Relaxed structures: Mg2Al3B10

The amount of P in Mg2Al3B10 was varied, by putting it in place of one B atom (site 2 of 3) in cells of 60 and 15 atoms. In each cell the atoms and the lattice relaxed.

Mg2Al3B10 (P6/mmm), relaxed in PBEsol (our DFT code):
{"group": "P6/mmm", "cell": {"a": 3.022, "c": 16.637}, "sites": [["Al", "1a", 0, 0, 0], ["Al", "2e", 0, 0, 0.4004], ["B", "2d", "1/3", "2/3", 0.5], ["B", "4h", "1/3", "2/3", 0.0943], ["B", "4h", "1/3", "2/3", 0.3084], ["Mg", "2e", 0, 0, 0.2004]]}

Mg2Al3B10 (P6/mmm), relaxed in r2SCAN+D4 (our DFT code):
{"group": "P6/mmm", "cell": {"a": 3.013, "c": 16.589}, "sites": [["Al", "1a", 0, 0, 0], ["Al", "2e", 0, 0, 0.4004], ["B", "2d", "1/3", "2/3", 0.5], ["B", "4h", "1/3", "2/3", 0.0944], ["B", "4h", "1/3", "2/3", 0.3083], ["Mg", "2e", 0, 0, 0.2004]]}

Mg2Al3B10 (P6/mmm), relaxed in HSE06 (our DFT code):
{"group": "P6/mmm", "cell": {"a": 3.017, "c": 16.708}, "sites": [["Al", "1a", 0, 0, 0], ["Al", "2e", 0, 0, 0.4001], ["B", "2d", "1/3", "2/3", 0.5], ["B", "4h", "1/3", "2/3", 0.0942], ["B", "4h", "1/3", "2/3", 0.3084], ["Mg", "2e", 0, 0, 0.2002]]}

Mg2Al3B10 (P6/mmm), relaxed in HISS (our DFT code):
{"group": "P6/mmm", "cell": {"a": 3.004, "c": 16.665}, "sites": [["Al", "1a", 0, 0, 0], ["Al", "2e", 0, 0, 0.4002], ["B", "2d", "1/3", "2/3", 0.5], ["B", "4h", "1/3", "2/3", 0.0941], ["B", "4h", "1/3", "2/3", 0.3086], ["Mg", "2e", 0, 0, 0.2002]]}

Mg2Al3B10 (P6/mmm), relaxed in vdW-DF (SIESTA):
{"group": "P6/mmm", "cell": {"a": 3.059, "c": 16.888}, "sites": [["Al", "1a", 0, 0, 0], ["Al", "2e", 0, 0, 0.4001], ["B", "2d", "1/3", "2/3", 0.5], ["B", "4h", "1/3", "2/3", 0.0946], ["B", "4h", "1/3", "2/3", 0.3076], ["Mg", "2e", 0, 0, 0.2003]]}

P substituting for B (site 2 of 3) in Mg2Al3B10 (P6/mmm), 2.5% P, relaxed in r2SCAN (our DFT code):
{"group": "P3m1", "cell": {"a": 6.072, "c": 16.825}, "sites": [["Al", "1b", "1/3", "2/3", 0.4023], ["Al", "1b", "1/3", "2/3", 0.6], ["Al", "1b", "1/3", "2/3", 0.995], ["Al", "3d", 0.3327, 0.1663, 0.4024], ["Al", "3d", 0.3334, 0.1667, 0.6], ["Al", "3d", 0.3514, 0.1757, 0.9923], ["B", "1a", 0, 0, 0.3096], ["B", "1a", 0, 0, 0.5007], ["B", "1a", 0, 0, 0.6912], ["B", "1a", 0, 0, 0.905], ["B", "1c", "2/3", "1/3", 0.0946], ["B", "1c", "2/3", "1/3", 0.3112], ["B", "1c", "2/3", "1/3", 0.5006], ["B", "1c", "2/3", "1/3", 0.6911], ["B", "1c", "2/3", "1/3", 0.9005], ["B", "3d", 0.0001, 0.5, 0.5007], ["B", "3d", 0.0007, 0.5003, 0.3108], ["B", "3d", 0.0016, 0.5008, 0.9022], ["B", "3d", 0.1663, 0.3327, 0.9035], ["B", "3d", 0.1666, 0.3332, 0.3103], ["B", "3d", 0.1667, 0.3334, 0.5008], ["B", "3d", 0.1667, 0.3334, 0.6911], ["B", "3d", 0.1773, 0.3546, 0.095], ["B", "3d", 0.5, 0, 0.6911], ["B", "3d", 0.5011, 0.0021, 0.0948], ["Mg", "1b", "1/3", "2/3", 0.2049], ["Mg", "1b", "1/3", "2/3", 0.7967], ["Mg", "3d", 0.3325, 0.1663, 0.7967], ["Mg", "3d", 0.3445, 0.1722, 0.2077], ["P", "1a", 0, 0, 0.0985]]}

P substituting for B (site 2 of 3) in Mg2Al3B10 (P6/mmm), 2.5% P, relaxed in PBEsol (our DFT code):
{"group": "P3m1", "cell": {"a": 6.073, "c": 16.805}, "sites": [["Al", "1b", "1/3", "2/3", 0.4025], ["Al", "1b", "1/3", "2/3", 0.6], ["Al", "1b", "1/3", "2/3", 0.9949], ["Al", "3d", 0.3325, 0.1663, 0.4025], ["Al", "3d", 0.3335, 0.1667, 0.5999], ["Al", "3d", 0.3502, 0.1751, 0.9923], ["B", "1a", 0, 0, 0.3094], ["B", "1a", 0, 0, 0.5008], ["B", "1a", 0, 0, 0.6913], ["B", "1a", 0, 0, 0.9051], ["B", "1c", "2/3", "1/3", 0.0944], ["B", "1c", "2/3", "1/3", 0.3113], ["B", "1c", "2/3", "1/3", 0.5007], ["B", "1c", "2/3", "1/3", 0.6913], ["B", "1c", "2/3", "1/3", 0.9005], ["B", "3d", 0, 0.5, 0.5008], ["B", "3d", 0.0007, 0.5004, 0.3108], ["B", "3d", 0.0015, 0.5007, 0.9021], ["B", "3d", 0.1664, 0.3328, 0.9035], ["B", "3d", 0.1666, 0.3332, 0.3102], ["B", "3d", 0.1667, 0.3334, 0.6913], ["B", "3d", 0.1667, 0.3334, 0.5009], ["B", "3d", 0.1774, 0.3548, 0.0949], ["B", "3d", 0.5, 0, 0.6912], ["B", "3d", 0.5013, 0.0026, 0.0947], ["Mg", "1b", "1/3", "2/3", 0.205], ["Mg", "1b", "1/3", "2/3", 0.7966], ["Mg", "3d", 0.3325, 0.1662, 0.7966], ["Mg", "3d", 0.3449, 0.1725, 0.2078], ["P", "1a", 0, 0, 0.0986]]}

P substituting for B (site 2 of 3) in Mg2Al3B10 (P6/mmm), 2.5% P, relaxed in r2SCAN+D4 (our DFT code):
{"group": "P3m1", "cell": {"a": 6.054, "c": 16.738}, "sites": [["Al", "1b", "1/3", "2/3", 0.4023], ["Al", "1b", "1/3", "2/3", 0.6], ["Al", "1b", "1/3", "2/3", 0.995], ["Al", "3d", 0.3327, 0.1663, 0.4023], ["Al", "3d", 0.3334, 0.1667, 0.6], ["Al", "3d", 0.3512, 0.1756, 0.9923], ["B", "1a", 0, 0, 0.3094], ["B", "1a", 0, 0, 0.5007], ["B", "1a", 0, 0, 0.6913], ["B", "1a", 0, 0, 0.9049], ["B", "1c", "2/3", "1/3", 0.0947], ["B", "1c", "2/3", "1/3", 0.3112], ["B", "1c", "2/3", "1/3", 0.5007], ["B", "1c", "2/3", "1/3", 0.6912], ["B", "1c", "2/3", "1/3", 0.9004], ["B", "3d", 0.0001, 0.5, 0.5007], ["B", "3d", 0.0007, 0.5004, 0.3107], ["B", "3d", 0.0016, 0.5008, 0.902], ["B", "3d", 0.1663, 0.3327, 0.9034], ["B", "3d", 0.1666, 0.3332, 0.3101], ["B", "3d", 0.1667, 0.3334, 0.5008], ["B", "3d", 0.1667, 0.3334, 0.6913], ["B", "3d", 0.1773, 0.3545, 0.0951], ["B", "3d", 0.5, 0, 0.6912], ["B", "3d", 0.5011, 0.0022, 0.095], ["Mg", "1b", "1/3", "2/3", 0.2049], ["Mg", "1b", "1/3", "2/3", 0.7967], ["Mg", "3d", 0.3325, 0.1662, 0.7967], ["Mg", "3d", 0.3447, 0.1723, 0.2076], ["P", "1a", 0, 0, 0.0986]]}

P substituting for B (site 2 of 3) in Mg2Al3B10 (P6/mmm), 2.5% P, relaxed in HSE06 (our DFT code):
{"group": "P3m1", "cell": {"a": 6.064, "c": 16.845}, "sites": [["Al", "1b", "1/3", "2/3", 0.4024], ["Al", "1b", "1/3", "2/3", 0.5999], ["Al", "1b", "1/3", "2/3", 0.995], ["Al", "3d", 0.3326, 0.1663, 0.4025], ["Al", "3d", 0.3333, 0.1667, 0.5999], ["Al", "3d", 0.3505, 0.1752, 0.9922], ["B", "1a", 0, 0, 0.3096], ["B", "1a", 0, 0, 0.5007], ["B", "1a", 0, 0, 0.6912], ["B", "1a", 0, 0, 0.905], ["B", "1c", "2/3", "1/3", 0.0944], ["B", "1c", "2/3", "1/3", 0.3113], ["B", "1c", "2/3", "1/3", 0.5006], ["B", "1c", "2/3", "1/3", 0.6911], ["B", "1c", "2/3", "1/3", 0.9006], ["B", "3d", 0.0001, 0.5, 0.5007], ["B", "3d", 0.0007, 0.5003, 0.3109], ["B", "3d", 0.0015, 0.5007, 0.9022], ["B", "3d", 0.1664, 0.3328, 0.9035], ["B", "3d", 0.1666, 0.3332, 0.3103], ["B", "3d", 0.1667, 0.3334, 0.5008], ["B", "3d", 0.1667, 0.3334, 0.6911], ["B", "3d", 0.1773, 0.3546, 0.0949], ["B", "3d", 0.5, 0, 0.691], ["B", "3d", 0.5011, 0.0022, 0.0947], ["Mg", "1b", "1/3", "2/3", 0.2048], ["Mg", "1b", "1/3", "2/3", 0.7967], ["Mg", "3d", 0.3325, 0.1663, 0.7967], ["Mg", "3d", 0.3449, 0.1725, 0.2078], ["P", "1a", 0, 0, 0.0988]]}

P substituting for B (site 2 of 3) in Mg2Al3B10 (P6/mmm), 2.5% P, relaxed in HISS (our DFT code):
{"group": "P3m1", "cell": {"a": 6.037, "c": 16.791}, "sites": [["Al", "1b", "1/3", "2/3", 0.4024], ["Al", "1b", "1/3", "2/3", 0.5998], ["Al", "1b", "1/3", "2/3", 0.9951], ["Al", "3d", 0.3327, 0.1664, 0.4025], ["Al", "3d", 0.3333, 0.1667, 0.5998], ["Al", "3d", 0.3507, 0.1753, 0.9923], ["B", "1a", 0, 0, 0.3099], ["B", "1a", 0, 0, 0.5007], ["B", "1a", 0, 0, 0.6909], ["B", "1a", 0, 0, 0.905], ["B", "1c", "2/3", "1/3", 0.0944], ["B", "1c", "2/3", "1/3", 0.3115], ["B", "1c", "2/3", "1/3", 0.5006], ["B", "1c", "2/3", "1/3", 0.6908], ["B", "1c", "2/3", "1/3", 0.9007], ["B", "3d", 0.0001, 0.5, 0.5007], ["B", "3d", 0.0007, 0.5003, 0.311], ["B", "3d", 0.0015, 0.5007, 0.9024], ["B", "3d", 0.1664, 0.3328, 0.9036], ["B", "3d", 0.1666, 0.3332, 0.3105], ["B", "3d", 0.1667, 0.3334, 0.5008], ["B", "3d", 0.1667, 0.3334, 0.6908], ["B", "3d", 0.1771, 0.3543, 0.0948], ["B", "3d", 0.5, 0, 0.6908], ["B", "3d", 0.501, 0.002, 0.0947], ["Mg", "1b", "1/3", "2/3", 0.2048], ["Mg", "1b", "1/3", "2/3", 0.7967], ["Mg", "3d", 0.3326, 0.1663, 0.7967], ["Mg", "3d", 0.345, 0.1725, 0.2078], ["P", "1a", 0, 0, 0.0988]]}

P substituting for B (site 2 of 3) in Mg2Al3B10 (P6/mmm), 10% P, relaxed in r2SCAN (our DFT code):
15
Lattice="3.0431 0 0 -1.5215 2.6354 0 0 0 18.0259" pbc="T T T"
P 0 1.757 1.606
B 1.522 0.878 2.313
Mg 0 0 4.098
B 1.522 0.878 5.929
B 0 1.757 5.914
Al 0 0 7.451
B 1.522 0.878 9.109
B 0 1.757 9.13
Al 0 0 10.777
B 1.522 0.878 12.312
B 0 1.757 12.319
Mg 0 0 14.091
B 1.522 0.878 15.92
B 0 1.757 15.853
Al 0 0 17.386

P substituting for B (site 2 of 3) in Mg2Al3B10 (P6/mmm), 10% P, relaxed in PBEsol (our DFT code):
15
Lattice="3.0421 0 0 -1.5211 2.6345 0 0 0 17.9509" pbc="T T T"
P 0 1.756 1.57
B 1.521 0.878 2.289
Mg 0 0 4.067
B 1.521 0.878 5.898
B 0 1.756 5.884
Al 0 0 7.418
B 1.521 0.878 9.071
B 0 1.756 9.093
Al 0 0 10.735
B 1.521 0.878 12.267
B 0 1.756 12.274
Mg 0 0 14.043
B 0 1.756 15.801
B 1.521 0.878 15.86
Al 0 0 17.339

P substituting for B (site 2 of 3) in Mg2Al3B10 (P6/mmm), 10% P, relaxed in r2SCAN+D4 (our DFT code):
15
Lattice="3.0341 0 0 -1.517 2.6276 0 0 0 17.9131" pbc="T T T"
P 0 1.752 1.585
B 1.517 0.876 2.298
Mg 0 0 4.066
B 1.517 0.876 5.884
B 0 1.752 5.871
Al 0 0 7.402
B 1.517 0.876 9.051
B 0 1.752 9.073
Al 0 0 10.711
B 1.517 0.876 12.24
B 0 1.752 12.248
Mg 0 0 14.008
B 1.517 0.876 15.825
B 0 1.752 15.758
Al 0 0 17.286

P substituting for B (site 2 of 3) in Mg2Al3B10 (P6/mmm), 10% P, relaxed in HSE06 (our DFT code):
15
Lattice="3.0382 0 0 -1.5191 2.6312 0 0 0 18.0382" pbc="T T T"
P 0 1.754 1.583
B 1.519 0.877 2.293
Mg 0 0 4.073
B 1.519 0.877 5.928
B 0 1.754 5.915
Al 0 0 7.446
B 1.519 0.877 9.119
B 0 1.754 9.137
Al 0 0 10.792
B 1.519 0.877 12.327
B 0 1.754 12.332
Mg 0 0 14.118
B 1.519 0.877 15.94
B 0 1.754 15.881
Al 0 0 17.421

P substituting for B (site 2 of 3) in Mg2Al3B10 (P6/mmm), 10% P, relaxed in HISS (our DFT code):
15
Lattice="3.0256 0 0 -1.5128 2.6203 0 0 0 17.9962" pbc="T T T"
P 0 1.747 1.584
B 1.513 0.873 2.284
Mg 0 0 4.065
B 1.513 0.873 5.92
B 0 1.747 5.907
Al 0 0 7.431
B 1.513 0.873 9.099
B 0 1.747 9.116
Al 0 0 10.765
B 1.513 0.873 12.294
B 0 1.747 12.3
Mg 0 0 14.082
B 0 1.747 15.845
B 1.513 0.873 15.903
Al 0 0 17.375

P substituting for B (site 2 of 3) in Mg2Al3B10 (P6/mmm), 10% P, relaxed in vdW-DF (SIESTA):
15
Lattice="3.0852 0 0 -1.5426 2.6718 0 0 0 18.3356" pbc="T T T"
P 0 1.781 1.643
B 1.543 0.891 2.374
Mg 0 0 4.171
B 1.543 0.891 6.03
B 0 1.781 6.015
Al 0 0 7.583
B 1.543 0.891 9.268
B 0 1.781 9.293
Al 0 0 10.967
B 1.543 0.891 12.532
B 0 1.781 12.539
Mg 0 0 14.328
B 0 1.781 16.099
B 1.543 0.891 16.164
Al 0 0 17.678
